Relaxed structures from a DFT study of CH3C(CH3)NH adsorbed on Rh(111)

They can include metastable forms and reference structures, such as a clean host or a free molecule. Learned potentials proposed many of the starting structures, and made any amorphous part.

A slab (C3H7NRh64), relaxed in rev-vdW-DF2 with the first 32 atoms held:
75
Lattice="10.7803 0 0 -5.3901 9.336 0 0 0 25" pbc="T T F"
Rh 0 1.556 6
Rh 2.695 1.556 6
Rh 5.39 1.556 6
Rh 8.085 1.556 6
Rh -1.347 3.89 6
Rh 1.347 3.89 6
Rh 4.043 3.89 6
Rh 6.738 3.89 6
Rh -2.695 6.224 6
Rh 0 6.224 6
Rh 2.695 6.224 6
Rh 5.39 6.224 6
Rh -4.043 8.558 6
Rh -1.348 8.558 6
Rh 1.348 8.558 6
Rh 4.043 8.558 6
Rh 1.347 0.778 8.2
Rh 4.043 0.778 8.2
Rh 6.738 0.778 8.2
Rh 9.433 0.778 8.2
Rh 0 3.112 8.2
Rh 2.695 3.112 8.2
Rh 5.39 3.112 8.2
Rh 8.085 3.112 8.2
Rh -1.347 5.446 8.2
Rh 1.347 5.446 8.2
Rh 4.043 5.446 8.2
Rh 6.738 5.446 8.2
Rh -2.695 7.78 8.2
Rh 0 7.78 8.2
Rh 2.695 7.78 8.2
Rh 5.39 7.78 8.2
Rh 2.686 0.004 10.365
Rh 10.772 0.005 10.368
Rh -1.348 2.344 10.37
Rh 4.035 2.337 10.362
Rh 6.734 2.336 10.361
Rh 1.341 2.357 10.395
Rh -2.694 4.673 10.365
Rh -0.001 4.682 10.374
Rh 2.685 4.674 10.361
Rh 5.384 4.673 10.362
Rh -1.351 7.004 10.365
Rh 1.335 6.996 10.374
Rh 4.02 6.996 10.395
Rh 6.73 7.008 10.365
Rh -0.003 9.333 10.365
Rh 2.686 9.331 10.37
Rh 0 1.568 12.533
Rh 2.696 1.55 12.533
Rh 5.39 1.556 12.527
Rh 8.089 1.554 12.53
Rh -1.371 3.885 12.53
Rh 4.09 3.862 12.522
Rh 6.738 3.89 12.526
Rh -2.708 6.233 12.526
Rh 5.396 6.226 12.533
Rh -4.052 8.563 12.533
Rh -1.361 8.565 12.526
Rh 1.34 8.581 12.53
Rh 4.032 8.552 12.533
Rh 1.378 3.9 12.614
Rh 2.702 6.192 12.615
Rh -0.047 6.251 12.632
N 1.765 5.205 14.176
C 0.564 5.896 14.611
H -0.622 4.066 14.843
H 1.556 7.838 14.846
H 2.384 4.845 14.919
C -0.393 5.002 15.386
C 0.858 7.171 15.388
H -1.335 5.527 15.596
H -0.068 7.724 15.596
H 0.065 4.712 16.355
H 1.336 6.919 16.357

A slab (C3H7NRh64), relaxed in rev-vdW-DF2 with the first 32 atoms held:
75
Lattice="10.7803 0 0 -5.3901 9.336 0 0 0 25" pbc="T T F"
Rh 0 1.556 6
Rh 2.695 1.556 6
Rh 5.39 1.556 6
Rh 8.085 1.556 6
Rh -1.347 3.89 6
Rh 1.347 3.89 6
Rh 4.043 3.89 6
Rh 6.738 3.89 6
Rh -2.695 6.224 6
Rh 0 6.224 6
Rh 2.695 6.224 6
Rh 5.39 6.224 6
Rh -4.043 8.558 6
Rh -1.348 8.558 6
Rh 1.348 8.558 6
Rh 4.043 8.558 6
Rh 1.347 0.778 8.2
Rh 4.043 0.778 8.2
Rh 6.738 0.778 8.2
Rh 9.433 0.778 8.2
Rh 0 3.112 8.2
Rh 2.695 3.112 8.2
Rh 5.39 3.112 8.2
Rh 8.085 3.112 8.2
Rh -1.347 5.446 8.2
Rh 1.347 5.446 8.2
Rh 4.043 5.446 8.2
Rh 6.738 5.446 8.2
Rh -2.695 7.78 8.2
Rh 0 7.78 8.2
Rh 2.695 7.78 8.2
Rh 5.39 7.78 8.2
Rh -0.001 0.005 10.362
Rh 2.688 0.02 10.39
Rh 5.381 0.004 10.361
Rh 8.079 0.004 10.364
Rh -1.35 2.339 10.361
Rh 1.349 2.334 10.384
Rh 4.023 2.331 10.387
Rh 6.725 2.337 10.367
Rh -0.004 4.667 10.364
Rh 2.689 4.668 10.363
Rh 5.38 4.667 10.366
Rh 8.078 4.672 10.365
Rh -4.046 7.011 10.366
Rh -1.357 7.01 10.366
Rh 1.341 7.005 10.364
Rh 4.036 7.006 10.365
Rh -0.034 1.558 12.521
Rh 5.403 1.564 12.526
Rh 8.078 1.562 12.531
Rh -1.36 3.897 12.533
Rh 1.33 3.916 12.525
Rh 4.038 3.91 12.526
Rh 6.732 3.899 12.533
Rh -2.704 6.227 12.533
Rh -0.009 6.229 12.532
Rh 2.687 6.231 12.532
Rh 5.382 6.23 12.534
Rh -1.347 8.544 12.527
Rh -4.059 8.554 12.528
Rh 1.346 8.558 12.527
Rh 4.033 8.562 12.532
Rh 2.698 1.554 12.685
N 2.473 1.674 14.703
H 1.529 2.014 14.927
H 5.184 1.608 14.973
H -0.79 9.282 15.148
C 4.589 0.941 15.633
C 3.195 1.444 15.752
H 5.088 0.87 16.609
C 2.638 1.677 17.122
H 1.599 2.031 17.093
H 2.683 0.746 17.71
H 3.254 2.419 17.656

A slab (C3H7NRh64), relaxed in rev-vdW-DF2 with the first 32 atoms held:
75
Lattice="10.7803 0 0 -5.3901 9.336 0 0 0 25" pbc="T T F"
Rh 0 1.556 6
Rh 2.695 1.556 6
Rh 5.39 1.556 6
Rh 8.085 1.556 6
Rh -1.347 3.89 6
Rh 1.347 3.89 6
Rh 4.043 3.89 6
Rh 6.738 3.89 6
Rh -2.695 6.224 6
Rh 0 6.224 6
Rh 2.695 6.224 6
Rh 5.39 6.224 6
Rh -4.043 8.558 6
Rh -1.348 8.558 6
Rh 1.348 8.558 6
Rh 4.043 8.558 6
Rh 1.347 0.778 8.2
Rh 4.043 0.778 8.2
Rh 6.738 0.778 8.2
Rh 9.433 0.778 8.2
Rh 0 3.112 8.2
Rh 2.695 3.112 8.2
Rh 5.39 3.112 8.2
Rh 8.085 3.112 8.2
Rh -1.347 5.446 8.2
Rh 1.347 5.446 8.2
Rh 4.043 5.446 8.2
Rh 6.738 5.446 8.2
Rh -2.695 7.78 8.2
Rh 0 7.78 8.2
Rh 2.695 7.78 8.2
Rh 5.39 7.78 8.2
Rh 2.691 -0.001 10.362
Rh 8.08 0.001 10.365
Rh 1.341 2.337 10.364
Rh 4.037 2.337 10.364
Rh 6.734 2.339 10.363
Rh 9.424 2.339 10.363
Rh -2.701 4.681 10.384
Rh -0.009 4.673 10.362
Rh 2.689 4.671 10.366
Rh 5.388 4.672 10.362
Rh -4.037 6.997 10.388
Rh -1.367 6.995 10.39
Rh 1.335 7.004 10.367
Rh 4.043 7.004 10.366
Rh -0.009 9.334 10.365
Rh 5.389 9.333 10.366
Rh -0.011 1.561 12.531
Rh 2.688 1.569 12.526
Rh 5.382 1.56 12.534
Rh 8.076 1.558 12.533
Rh -1.341 3.876 12.522
Rh 1.341 3.894 12.533
Rh 4.033 3.893 12.532
Rh 6.717 3.879 12.52
Rh 0.007 6.227 12.531
Rh 2.686 6.228 12.532
Rh 5.363 6.227 12.529
Rh -4.064 8.58 12.526
Rh -1.346 8.576 12.523
Rh 1.342 8.564 12.533
Rh 4.028 8.565 12.534
Rh -2.702 6.24 12.686
N -2.732 5.996 14.706
H -2.685 4.995 14.93
H -3.757 8.524 15.015
H -1.994 8.622 15.095
C -2.881 8.232 15.632
C -2.805 6.752 15.753
H -2.955 8.725 16.61
H -2.756 5.053 17.095
C -2.821 6.149 17.124
H 7.035 6.438 17.649
H -1.981 6.542 17.719

A slab (C3H7NRh64), relaxed in rev-vdW-DF2 with the first 32 atoms held:
75
Lattice="10.7803 0 0 -5.3901 9.336 0 0 0 25" pbc="T T F"
Rh 0 1.556 6
Rh 2.695 1.556 6
Rh 5.39 1.556 6
Rh 8.085 1.556 6
Rh -1.347 3.89 6
Rh 1.347 3.89 6
Rh 4.043 3.89 6
Rh 6.738 3.89 6
Rh -2.695 6.224 6
Rh 0 6.224 6
Rh 2.695 6.224 6
Rh 5.39 6.224 6
Rh -4.043 8.558 6
Rh -1.348 8.558 6
Rh 1.348 8.558 6
Rh 4.043 8.558 6
Rh 1.347 0.778 8.2
Rh 4.043 0.778 8.2
Rh 6.738 0.778 8.2
Rh 9.433 0.778 8.2
Rh 0 3.112 8.2
Rh 2.695 3.112 8.2
Rh 5.39 3.112 8.2
Rh 8.085 3.112 8.2
Rh -1.347 5.446 8.2
Rh 1.347 5.446 8.2
Rh 4.043 5.446 8.2
Rh 6.738 5.446 8.2
Rh -2.695 7.78 8.2
Rh 0 7.78 8.2
Rh 2.695 7.78 8.2
Rh 5.39 7.78 8.2
Rh 2.688 0.004 10.365
Rh 5.388 0.004 10.362
Rh 8.079 0.017 10.389
Rh 10.77 0.005 10.364
Rh 1.335 2.337 10.366
Rh 4.039 2.339 10.359
Rh 6.74 2.332 10.385
Rh 9.413 2.331 10.387
Rh -0.009 4.668 10.365
Rh 2.689 4.672 10.364
Rh 5.387 4.667 10.366
Rh 8.079 4.667 10.363
Rh -1.354 7.006 10.365
Rh 1.344 7.009 10.365
Rh 4.034 7.01 10.366
Rh 6.732 7.005 10.364
Rh 0.012 1.559 12.524
Rh 2.688 1.562 12.53
Rh 5.356 1.558 12.518
Rh -1.352 3.911 12.523
Rh 1.341 3.899 12.531
Rh 4.03 3.895 12.533
Rh 6.721 3.912 12.53
Rh -2.703 6.231 12.532
Rh -0.008 6.229 12.534
Rh 2.686 6.226 12.532
Rh 5.381 6.227 12.532
Rh 4.043 8.543 12.528
Rh -4.046 8.558 12.531
Rh -1.358 8.562 12.533
Rh 1.33 8.553 12.526
Rh 8.085 1.558 12.685
N 7.849 1.572 14.709
H -0.328 0.915 14.935
H 6.847 1.544 14.936
H -0.385 2.667 15.213
C -0.691 1.693 15.638
C 8.607 1.631 15.755
H -0.194 1.56 16.608
H 6.908 1.638 17.099
C 8.005 1.654 17.127
H 8.362 0.788 17.708
H 8.336 2.556 17.667

A slab (C3H7NRh64), relaxed in rev-vdW-DF2 with the first 32 atoms held:
75
Lattice="10.7803 0 0 -5.3901 9.336 0 0 0 25" pbc="T T F"
Rh 0 1.556 6
Rh 2.695 1.556 6
Rh 5.39 1.556 6
Rh 8.085 1.556 6
Rh -1.347 3.89 6
Rh 1.347 3.89 6
Rh 4.043 3.89 6
Rh 6.738 3.89 6
Rh -2.695 6.224 6
Rh 0 6.224 6
Rh 2.695 6.224 6
Rh 5.39 6.224 6
Rh -4.043 8.558 6
Rh -1.348 8.558 6
Rh 1.348 8.558 6
Rh 4.043 8.558 6
Rh 1.347 0.778 8.2
Rh 4.043 0.778 8.2
Rh 6.738 0.778 8.2
Rh 9.433 0.778 8.2
Rh 0 3.112 8.2
Rh 2.695 3.112 8.2
Rh 5.39 3.112 8.2
Rh 8.085 3.112 8.2
Rh -1.347 5.446 8.2
Rh 1.347 5.446 8.2
Rh 4.043 5.446 8.2
Rh 6.738 5.446 8.2
Rh -2.695 7.78 8.2
Rh 0 7.78 8.2
Rh 2.695 7.78 8.2
Rh 5.39 7.78 8.2
Rh -0.001 0.039 10.417
Rh 2.686 0.003 10.364
Rh 5.383 0 10.362
Rh 8.084 0 10.359
Rh -1.349 2.34 10.374
Rh 1.335 2.331 10.361
Rh 4.033 2.335 10.361
Rh 6.739 2.333 10.363
Rh -2.676 4.657 10.402
Rh -0.011 4.663 10.368
Rh 2.688 4.663 10.357
Rh 5.398 4.671 10.359
Rh -4.043 7.007 10.372
Rh -1.35 7.001 10.364
Rh 1.341 7 10.361
Rh 4.047 7.011 10.359
Rh 2.699 1.549 12.528
Rh 8.025 1.534 12.513
Rh 5.365 1.556 12.524
Rh 1.404 3.921 12.485
Rh 4.047 3.894 12.525
Rh 6.709 3.896 12.533
Rh -2.696 6.225 12.539
Rh -0.004 6.247 12.529
Rh 2.695 6.224 12.524
Rh 5.384 6.224 12.53
Rh 1.33 8.545 12.523
Rh 4.029 8.528 12.521
Rh -4.04 8.552 12.543
Rh -1.359 8.559 12.533
Rh -1.392 3.903 12.637
Rh -0.022 1.528 12.725
N -0.412 3.024 14.248
H 8.078 1.693 14.626
H 0.431 3.529 14.572
C -0.51 1.754 14.812
H 8.838 0.2 15.303
C 8.907 1.296 15.26
H 1.59 1.685 15.367
C 0.615 1.323 15.725
H 0.658 0.226 15.78
H 8.708 1.701 16.272
H 0.44 1.706 16.748
